Relaxed structures from a DFT study of the etch step (*O)3Si(SH) + HF(g) + H2O(g) → (*O)2SiF(SH) + *OH + H2O(g) (HF breaking the Si-O back bond, with H2O as the proton's relay) on α-cristobalite SiO2(101) with 4.9 single silanols per nm²

They can include metastable forms, forms that only their symmetry keeps from distorting, and reference structures, such as a clean host or a free molecule. Many lattices were held, and may come from another functional. Learned potentials proposed many of the starting structures, and made any amorphous part.

A slab (1 F, 17 H, 63 O, 1 S and 32 Si atoms), relaxed in r2SCAN+rVV10 with the first 40 atoms held:
114
Lattice="12.8567 0 0 -2.0524 12.6918 0 0 0 25" pbc="T T F"
H 7.08 2.814 6
H 3.353 5.987 6
H -0.375 9.16 6
H 8.755 12.333 6
H 1.73 0.184 6.474
H 10.859 3.357 6.474
H 7.132 6.53 6.474
H 3.405 9.703 6.474
O 5.86 1.102 7.332
O 2.133 4.275 7.332
O 11.262 7.448 7.332
O 7.535 10.621 7.332
Si 6.589 2.542 7.355
Si 2.862 5.715 7.355
Si -0.866 8.888 7.355
Si 8.264 12.061 7.355
Si 2.254 0.295 7.843
O 9.267 0.518 7.774
Si 11.383 3.467 7.843
O 5.539 3.691 7.774
Si 7.656 6.64 7.843
O 1.812 6.864 7.774
Si 3.929 9.813 7.843
O 10.941 10.037 7.774
O 0 2.816 7.898
O 9.129 5.989 7.898
O 5.402 9.162 7.898
O 1.675 12.335 7.898
Si 5.232 0.017 8.345
O 2.383 1.84 8.29
Si 1.505 3.19 8.345
O 11.512 5.013 8.29
Si 10.634 6.363 8.345
O 7.785 8.186 8.29
Si 6.907 9.536 8.345
O 4.058 11.358 8.29
O 7.806 2.577 8.414
O 4.078 5.75 8.414
O 0.351 8.923 8.414
O 9.481 12.096 8.414
Si 9.106 1.719 8.852
O 10.407 2.676 8.862
Si 5.378 4.889 8.856
O 6.679 5.846 8.864
Si 1.649 8.065 8.856
O 2.955 9.026 8.876
Si 10.78 11.239 8.851
O -0.769 12.19 8.866
O 5.273 0.653 9.829
O 1.532 3.844 9.816
O 10.653 7.013 9.821
O 6.897 10.148 9.835
O 8.922 1.14 10.347
O 5.181 4.289 10.344
O 1.443 7.506 10.358
O 10.582 10.678 10.351
O 0.046 2.185 11.206
Si 0.84 3.596 11.246
O 9.101 5.433 11.23
Si 4.603 0.44 11.274
Si 9.958 6.809 11.259
O 5.599 8.348 11.275
Si 6.238 9.844 11.281
H 4.181 10.674 11.33
O 1.941 11.628 11.313
O 3.445 1.542 11.528
O -0.175 4.807 11.57
O 8.989 8.055 11.587
O 5.064 10.92 11.633
Si 9.413 1.428 11.861
Si 5.648 4.425 11.892
Si 1.929 7.675 11.897
Si 11.074 10.911 11.877
O 10.855 0.77 12.147
O 9.588 3.012 12.141
O 7.14 3.837 12.105
O 3.401 7.051 12.083
O -0.293 10.316 12.071
Si 8.665 4.325 12.337
O 5.736 5.964 12.347
O 2.051 9.235 12.314
O -1.661 12.478 12.25
O 5.711 0.669 12.42
Si 12.403 1.156 12.364
O 1.998 3.596 12.379
O 11.119 6.778 12.389
Si 4.951 7.371 12.408
O 7.41 10.021 12.377
Si 1.247 10.633 12.409
Si 3.278 2.659 12.704
Si -0.417 5.908 12.735
Si 8.737 9.167 12.744
O 4.601 3.582 12.795
O 0.864 6.896 12.835
O 10.025 10.148 12.843
O 8.344 0.753 12.859
Si 6.892 0.555 13.502
O -0.212 1.864 13.814
O 8.875 4.961 13.821
O 5.064 8.049 13.871
O 1.379 11.334 13.873
H 0.698 1.815 14.147
O 2.901 1.912 14.103
O -0.768 5.162 14.139
H 3.193 0.997 14.216
H 9.778 4.92 14.166
H 5.945 8.258 14.207
O 8.391 8.444 14.159
H -0.417 4.272 14.27
H 8.773 7.577 14.333
H 2.268 11.275 14.27
F 6.664 1.731 14.54
S 4.667 11.451 14.625
H 4.565 12.132 15.781

A slab (1 F, 17 H, 63 O, 1 S and 32 Si atoms), relaxed in r2SCAN+rVV10 with the first 40 atoms held:
114
Lattice="12.8567 0 0 -2.0524 12.6918 0 0 0 25" pbc="T T F"
H 7.08 2.814 6
H 3.353 5.987 6
H -0.375 9.16 6
H 8.755 12.333 6
H 1.73 0.184 6.474
H 10.859 3.357 6.474
H 7.132 6.53 6.474
H 3.405 9.703 6.474
O 5.86 1.102 7.332
O 2.133 4.275 7.332
O 11.262 7.448 7.332
O 7.535 10.621 7.332
Si 6.589 2.542 7.355
Si 2.862 5.715 7.355
Si -0.866 8.888 7.355
Si 8.264 12.061 7.355
Si 2.254 0.295 7.843
O 9.267 0.518 7.774
Si 11.383 3.467 7.843
O 5.539 3.691 7.774
Si 7.656 6.64 7.843
O 1.812 6.864 7.774
Si 3.929 9.813 7.843
O 10.941 10.037 7.774
O 0 2.816 7.898
O 9.129 5.989 7.898
O 5.402 9.162 7.898
O 1.675 12.335 7.898
Si 5.232 0.017 8.345
O 2.383 1.84 8.29
Si 1.505 3.19 8.345
O 11.512 5.013 8.29
Si 10.634 6.363 8.345
O 7.785 8.186 8.29
Si 6.907 9.536 8.345
O 4.058 11.358 8.29
O 7.806 2.577 8.414
O 4.078 5.75 8.414
O 0.351 8.923 8.414
O 9.481 12.096 8.414
Si 5.381 4.895 8.845
Si 9.105 1.718 8.852
O 10.407 2.671 8.868
O 6.679 5.852 8.862
Si 1.65 8.065 8.853
O 2.952 9.022 8.863
Si 10.78 11.238 8.853
O -0.772 12.193 8.864
O 5.255 0.635 9.844
O 1.521 3.849 9.816
O 10.644 7.035 9.812
O 6.965 10.155 9.824
O 5.22 4.295 10.335
O 1.454 7.479 10.344
O 8.892 1.119 10.352
O 10.583 10.674 10.351
H 5.402 12.025 10.799
O -0.01 2.261 11.234
Si 0.812 3.656 11.248
O 9.051 5.533 11.246
Si 9.933 6.892 11.249
Si 4.56 0.532 11.302
Si 6.22 10.033 11.254
O 5.394 8.648 11.351
O 5.188 11.278 11.372
O 1.737 11.812 11.406
O 3.531 1.766 11.524
O -0.185 4.893 11.539
O 8.979 8.153 11.554
Si 9.382 1.491 11.865
Si 5.66 4.6 11.862
Si 1.914 7.727 11.879
Si 11.052 10.945 11.881
O 9.549 3.086 12.031
O 5.785 6.178 12.143
O 3.374 7.101 12.146
O -0.338 10.332 12.131
O 10.818 0.837 12.178
O 7.114 3.973 12.21
O 2.033 9.303 12.202
O -1.695 12.525 12.194
Si 8.669 4.406 12.345
O 5.707 0.72 12.421
Si 12.379 1.198 12.373
O 1.951 3.668 12.399
O 11.089 6.849 12.383
Si 4.913 7.517 12.411
O 7.369 10.092 12.392
Si 1.21 10.671 12.435
Si 3.313 2.854 12.718
Si -0.437 5.986 12.712
Si 8.699 9.238 12.733
O 4.576 3.867 12.812
O 0.832 6.981 12.83
O 8.3 0.895 12.898
O 9.977 10.225 12.853
Si 6.855 0.577 13.528
O -0.214 1.856 13.839
O 8.96 4.959 13.844
O 5.083 8.034 13.932
O 1.393 11.195 13.959
H 9.888 4.959 14.127
O -0.805 5.229 14.109
O 8.346 8.487 14.132
H 0.676 1.746 14.203
O 3.041 2.148 14.152
H 5.972 8.266 14.231
F 4.785 11.818 14.159
H -0.361 4.395 14.301
H 8.834 7.691 14.366
H 2.163 10.881 14.442
H 6.473 2.94 14.471
H 3.811 1.83 14.646
S 6.411 1.808 15.193

A slab (1 F, 17 H, 63 O, 1 S and 32 Si atoms), relaxed in r2SCAN+rVV10 with the first 40 atoms held:
114
Lattice="12.8567 0 0 -2.0524 12.6918 0 0 0 25" pbc="T T F"
H 7.08 2.814 6
H 3.353 5.987 6
H -0.375 9.16 6
H 8.755 12.333 6
H 1.73 0.184 6.474
H 10.859 3.357 6.474
H 7.132 6.53 6.474
H 3.405 9.703 6.474
O 5.86 1.102 7.332
O 2.133 4.275 7.332
O 11.262 7.448 7.332
O 7.535 10.621 7.332
Si 6.589 2.542 7.355
Si 2.862 5.715 7.355
Si -0.866 8.888 7.355
Si 8.264 12.061 7.355
Si 2.254 0.295 7.843
O 9.267 0.518 7.774
Si 11.383 3.467 7.843
O 5.539 3.691 7.774
Si 7.656 6.64 7.843
O 1.812 6.864 7.774
Si 3.929 9.813 7.843
O 10.941 10.037 7.774
O 0 2.816 7.898
O 9.129 5.989 7.898
O 5.402 9.162 7.898
O 1.675 12.335 7.898
Si 5.232 0.017 8.345
O 2.383 1.84 8.29
Si 1.505 3.19 8.345
O 11.512 5.013 8.29
Si 10.634 6.363 8.345
O 7.785 8.186 8.29
Si 6.907 9.536 8.345
O 4.058 11.358 8.29
O 7.806 2.577 8.414
O 4.078 5.75 8.414
O 0.351 8.923 8.414
O 9.481 12.096 8.414
Si 5.38 4.895 8.846
Si 10.779 11.238 8.849
Si 9.105 1.717 8.853
O 10.407 2.67 8.867
O 6.679 5.851 8.863
Si 1.65 8.066 8.854
O 2.953 9.022 8.864
O -0.771 12.191 8.864
O 5.265 0.624 9.847
O 1.536 3.85 9.815
O 10.628 7.028 9.816
O 6.986 10.148 9.825
O 8.899 1.107 10.349
O 5.201 4.308 10.337
O 10.565 10.672 10.342
O 1.447 7.505 10.354
H 5.44 12.01 10.799
O 0.028 2.233 11.214
Si 0.836 3.635 11.248
Si 4.6 0.5 11.317
O 9.076 5.524 11.292
Si 9.949 6.888 11.274
O 5.392 8.643 11.338
Si 6.25 10.015 11.255
O 5.223 11.265 11.374
O 1.79 11.77 11.417
O 3.561 1.721 11.555
O -0.169 4.859 11.552
O 8.994 8.146 11.593
Si 9.411 1.474 11.857
Si 5.669 4.575 11.863
Si 1.918 7.712 11.891
Si 11.063 10.928 11.86
O 9.57 3.068 12.019
O 10.851 0.815 12.148
O 3.391 7.091 12.114
O -0.331 10.277 12.061
O 7.123 3.93 12.156
O 5.795 6.15 12.185
O -1.65 12.505 12.184
O 2.028 9.275 12.292
O 5.755 0.673 12.426
Si 12.411 1.175 12.354
O 1.977 3.636 12.397
Si 8.671 4.372 12.353
O 11.133 6.841 12.375
Si 4.931 7.497 12.387
O 7.379 10.048 12.408
Si 1.198 10.657 12.427
Si 3.334 2.824 12.733
Si -0.42 5.954 12.723
O 4.596 3.837 12.82
O 0.864 6.935 12.843
Si 8.735 9.233 12.78
O 8.344 0.871 12.903
O 10.002 10.237 12.857
Si 6.906 0.515 13.529
O -0.194 1.838 13.821
O 8.864 4.857 13.883
O 5.242 7.986 13.909
O 1.356 11.302 13.91
O -0.781 5.203 14.121
F 4.878 11.743 14.134
H 0.701 1.753 14.179
O 3.053 2.133 14.173
H 9.759 5.06 14.188
O 8.589 8.54 14.231
H 4.955 8.867 14.169
H -0.414 4.324 14.27
H 7.752 8.104 14.423
H 6.577 2.864 14.53
H 3.818 1.776 14.648
H 1.046 10.799 14.666
S 6.446 1.713 15.214

A slab (1 F, 17 H, 63 O, 1 S and 32 Si atoms), relaxed in r2SCAN+rVV10 with the first 40 atoms held:
114
Lattice="12.8567 0 0 -2.0524 12.6918 0 0 0 25" pbc="T T F"
H 7.08 2.814 6
H 3.353 5.987 6
H -0.375 9.16 6
H 8.755 12.333 6
H 1.73 0.184 6.474
H 10.859 3.357 6.474
H 7.132 6.53 6.474
H 3.405 9.703 6.474
O 5.86 1.102 7.332
O 2.133 4.275 7.332
O 11.262 7.448 7.332
O 7.535 10.621 7.332
Si 6.589 2.542 7.355
Si 2.862 5.715 7.355
Si -0.866 8.888 7.355
Si 8.264 12.061 7.355
Si 2.254 0.295 7.843
O 9.267 0.518 7.774
Si 11.383 3.467 7.843
O 5.539 3.691 7.774
Si 7.656 6.64 7.843
O 1.812 6.864 7.774
Si 3.929 9.813 7.843
O 10.941 10.037 7.774
O 0 2.816 7.898
O 9.129 5.989 7.898
O 5.402 9.162 7.898
O 1.675 12.335 7.898
Si 5.232 0.017 8.345
O 2.383 1.84 8.29
Si 1.505 3.19 8.345
O 11.512 5.013 8.29
Si 10.634 6.363 8.345
O 7.785 8.186 8.29
Si 6.907 9.536 8.345
O 4.058 11.358 8.29
O 7.806 2.577 8.414
O 4.078 5.75 8.414
O 0.351 8.923 8.414
O 9.481 12.096 8.414
Si 5.382 4.894 8.846
Si 9.105 1.716 8.855
O 10.406 2.675 8.863
O 6.68 5.85 8.864
Si 1.65 8.064 8.852
O 2.953 9.024 8.874
Si 10.78 11.239 8.85
O -0.77 12.191 8.867
O 5.228 0.642 9.838
O 1.529 3.834 9.823
O 10.649 7.02 9.819
O 6.932 10.162 9.825
O 5.208 4.296 10.337
O 1.448 7.477 10.342
O 10.582 10.666 10.345
O 8.919 1.137 10.353
O 0.03 2.198 11.231
O 9.111 5.45 11.247
Si 4.59 0.48 11.307
Si 0.835 3.602 11.257
Si 9.96 6.831 11.262
O 5.547 8.418 11.251
Si 6.22 9.898 11.25
O 1.878 11.696 11.419
H 4.16 10.641 11.505
O 5.055 11 11.499
O 3.484 1.633 11.573
O -0.171 4.826 11.569
O 8.983 8.071 11.587
Si 9.414 1.426 11.867
Si 5.683 4.494 11.869
Si 1.944 7.669 11.873
Si 11.074 10.901 11.87
O 9.597 3.014 12.121
O 7.153 3.868 12.143
O 3.412 7.036 12.079
O -0.304 10.281 12.071
O 10.854 0.761 12.152
O 2.084 9.242 12.237
O -1.652 12.471 12.226
Si 8.694 4.333 12.345
O 5.801 6.041 12.283
O 5.738 0.698 12.416
Si 12.405 1.142 12.372
O 1.981 3.61 12.402
O 11.125 6.804 12.388
Si 4.956 7.413 12.384
O 7.384 10.042 12.364
Si 1.231 10.604 12.438
Si 3.313 2.758 12.74
Si -0.409 5.933 12.729
Si 8.713 9.192 12.733
O 4.62 3.713 12.801
O 0.874 6.919 12.828
O 10.006 10.164 12.837
O 8.346 0.784 12.892
Si 6.891 0.537 13.517
O -0.209 1.816 13.836
O 8.908 4.93 13.843
O 5.061 8.076 13.854
O 1.332 11.134 13.966
O -0.766 5.198 14.138
O 8.35 8.481 14.15
H 0.669 1.689 14.222
O 3.033 2.096 14.194
H 9.817 4.91 14.176
H 5.939 8.304 14.185
F 4.752 11.789 14.175
H -0.348 4.347 14.317
H 8.805 7.666 14.383
H 6.544 2.918 14.461
H 2.141 10.945 14.45
H 3.804 1.798 14.696
S 6.481 1.785 15.181

A slab (1 F, 17 H, 63 O, 1 S and 32 Si atoms), relaxed in r2SCAN+rVV10 with the first 40 atoms held:
114
Lattice="12.8567 0 0 -2.0524 12.6918 0 0 0 25" pbc="T T F"
H 7.08 2.814 6
H 3.353 5.987 6
H -0.375 9.16 6
H 8.755 12.333 6
H 1.73 0.184 6.474
H 10.859 3.357 6.474
H 7.132 6.53 6.474
H 3.405 9.703 6.474
O 5.86 1.102 7.332
O 2.133 4.275 7.332
O 11.262 7.448 7.332
O 7.535 10.621 7.332
Si 6.589 2.542 7.355
Si 2.862 5.715 7.355
Si -0.866 8.888 7.355
Si 8.264 12.061 7.355
Si 2.254 0.294 7.843
O 9.266 0.518 7.774
Si 11.383 3.467 7.843
O 5.539 3.691 7.774
Si 7.656 6.64 7.843
O 1.812 6.864 7.774
Si 3.929 9.813 7.843
O 10.942 10.037 7.774
O 0 2.816 7.898
O 9.129 5.989 7.898
O 5.402 9.162 7.898
O 1.675 12.335 7.898
Si 5.232 0.017 8.345
O 2.383 1.84 8.29
Si 1.505 3.19 8.345
O 11.512 5.013 8.29
Si 10.634 6.363 8.345
O 7.785 8.186 8.29
Si 6.907 9.536 8.345
O 4.058 11.358 8.29
O 7.806 2.577 8.414
O 4.078 5.75 8.414
O 0.351 8.923 8.414
O 9.48 12.096 8.414
Si 5.379 4.894 8.849
Si 9.103 1.719 8.852
O 10.407 2.672 8.872
O 6.679 5.852 8.863
Si 1.652 8.064 8.854
O 2.951 9.026 8.864
Si 10.781 11.237 8.858
O -0.773 12.194 8.864
O 5.258 0.635 9.843
O 1.522 3.853 9.815
O 10.651 7.033 9.813
O 6.967 10.148 9.828
O 5.21 4.307 10.345
O 1.486 7.469 10.349
O 8.887 1.13 10.358
O 10.603 10.678 10.366
H 5.41 12.025 10.827
O -0.025 2.249 11.199
Si 0.785 3.653 11.228
O 9.059 5.481 11.193
Si 9.906 6.861 11.227
Si 6.187 10.016 11.238
Si 4.504 0.517 11.267
O 5.353 8.635 11.316
O 5.142 11.251 11.338
O 1.676 11.796 11.333
O 3.457 1.736 11.478
O -0.24 4.866 11.52
O 8.91 8.093 11.53
Si 8.941 1.765 11.862
O 8.117 3.147 11.883
Si 5.205 4.898 11.857
O 4.358 6.266 11.882
Si 1.482 8.037 11.87
O 0.657 9.425 11.877
Si 10.626 11.231 11.893
O 9.805 12.62 11.966
Si 11.953 1.492 12.338
O 10.444 2.071 12.347
Si 8.205 4.698 12.333
O 5.602 0.674 12.44
O 1.901 3.648 12.4
O 6.688 5.238 12.4
O 11.031 6.815 12.39
Si 4.475 7.798 12.398
O 2.956 8.361 12.441
O 7.317 10.043 12.396
Si 0.767 10.954 12.388
O -0.736 11.547 12.419
Si 3.242 2.792 12.7
Si -0.502 5.939 12.71
Si 8.629 9.158 12.726
O 4.522 3.777 12.807
O 0.765 6.937 12.82
O 9.917 10.134 12.847
O 8.231 0.714 12.867
Si 6.77 0.478 13.516
O -0.292 1.827 13.806
O 8.86 4.97 13.791
H 9.814 4.862 13.919
O 5.093 7.941 13.88
O 1.372 11.103 13.884
H 0.638 1.63 13.988
H 6.048 8.025 14.009
H 2.264 10.777 14.044
O 2.937 2.034 14.101
O 11.99 5.162 14.092
O 8.265 8.376 14.104
F 4.685 11.719 14.149
H -0.4 4.344 14.305
H 8.744 7.571 14.33
H 3.672 1.658 14.603
S 6.319 1.869 15.051
H 6.967 1.168 15.996

A slab (1 F, 17 H, 63 O, 1 S and 32 Si atoms), relaxed in r2SCAN+rVV10 with the first 40 atoms held:
114
Lattice="12.8567 0 0 -2.0524 12.6918 0 0 0 25" pbc="T T F"
H 7.08 2.814 6
H 3.353 5.987 6
H -0.375 9.16 6
H 8.755 12.333 6
H 1.73 0.184 6.474
H 10.859 3.357 6.474
H 7.132 6.53 6.474
H 3.405 9.703 6.474
O 5.86 1.102 7.332
O 2.133 4.275 7.332
O 11.262 7.448 7.332
O 7.535 10.621 7.332
Si 6.589 2.542 7.355
Si 2.862 5.715 7.355
Si -0.866 8.888 7.355
Si 8.264 12.061 7.355
Si 2.254 0.295 7.843
O 9.267 0.518 7.774
Si 11.383 3.467 7.843
O 5.539 3.691 7.774
Si 7.656 6.64 7.843
O 1.812 6.864 7.774
Si 3.929 9.813 7.843
O 10.941 10.037 7.774
O 0 2.816 7.898
O 9.129 5.989 7.898
O 5.402 9.162 7.898
O 1.675 12.335 7.898
Si 5.232 0.017 8.345
O 2.383 1.84 8.29
Si 1.505 3.19 8.345
O 11.512 5.013 8.29
Si 10.634 6.363 8.345
O 7.785 8.186 8.29
Si 6.907 9.536 8.345
O 4.058 11.358 8.29
O 7.806 2.577 8.414
O 4.078 5.75 8.414
O 0.351 8.923 8.414
O 9.481 12.096 8.414
Si 9.104 1.719 8.842
Si 10.768 11.234 8.849
O 10.388 2.694 8.85
Si 5.379 4.889 8.85
O 6.679 5.852 8.866
Si 1.65 8.063 8.854
O 2.953 9.023 8.867
O -0.779 12.187 8.871
O 1.564 3.859 9.81
O 10.73 7.035 9.806
O 6.89 10.204 9.835
O 5.271 0.596 9.856
O 8.97 1.129 10.347
O 5.231 4.275 10.339
O 10.469 10.625 10.315
O 1.483 7.471 10.352
O 11.524 1.246 11.105
O 9.615 5.112 11.147
O 5.51 8.505 11.224
O 1.595 11.693 11.178
Si 4.553 0.341 11.278
Si 10.187 6.62 11.259
Si 6.35 9.884 11.321
Si 1.3 3.635 11.379
Si 9.987 1.312 11.598
O 1.006 2.073 11.646
O 3.736 1.666 11.666
O 9.043 7.674 11.687
Si 5.909 4.483 11.799
O 0.103 4.624 11.832
O -0.349 10.05 11.848
Si 11.038 10.713 11.823
O 7.412 3.924 11.852
Si 2.022 7.695 11.866
O 5.412 11.069 11.92
O 5.942 6.06 12.142
O 3.498 7.075 12.066
Si -0.136 1.091 12.192
O 2.103 9.28 12.21
O 9.681 2.726 12.325
O 2.61 3.966 12.264
Si 8.941 4.153 12.272
Si 5.051 7.388 12.306
Si 1.115 10.571 12.26
O -1.678 12.255 12.285
O 11.367 6.698 12.352
O 7.547 9.732 12.377
O 5.623 0.128 12.473
O 9.977 0.094 12.667
Si 3.675 2.847 12.782
Si -0.195 5.865 12.836
Si 8.832 8.854 12.776
O 10.097 9.858 12.821
O 5.077 3.638 12.892
O 1.047 6.897 12.879
Si 4.691 11.876 13.107
H 9.258 0.068 13.309
O 12.353 1.641 13.682
O 9.056 4.897 13.724
O 1.074 11.233 13.74
F 7.71 0.259 13.808
O 5.264 7.96 13.822
H 9.929 4.853 14.141
H 6.176 8.004 14.149
H 11.704 1.117 14.162
O 3.294 2.253 14.236
O 8.475 8.178 14.215
H 2.926 1.365 14.271
O -0.605 5.283 14.301
H 8.753 7.26 14.326
H 4.399 9.534 14.266
H 1.857 11.054 14.289
H -0.138 4.499 14.606
S 4.067 10.752 14.776
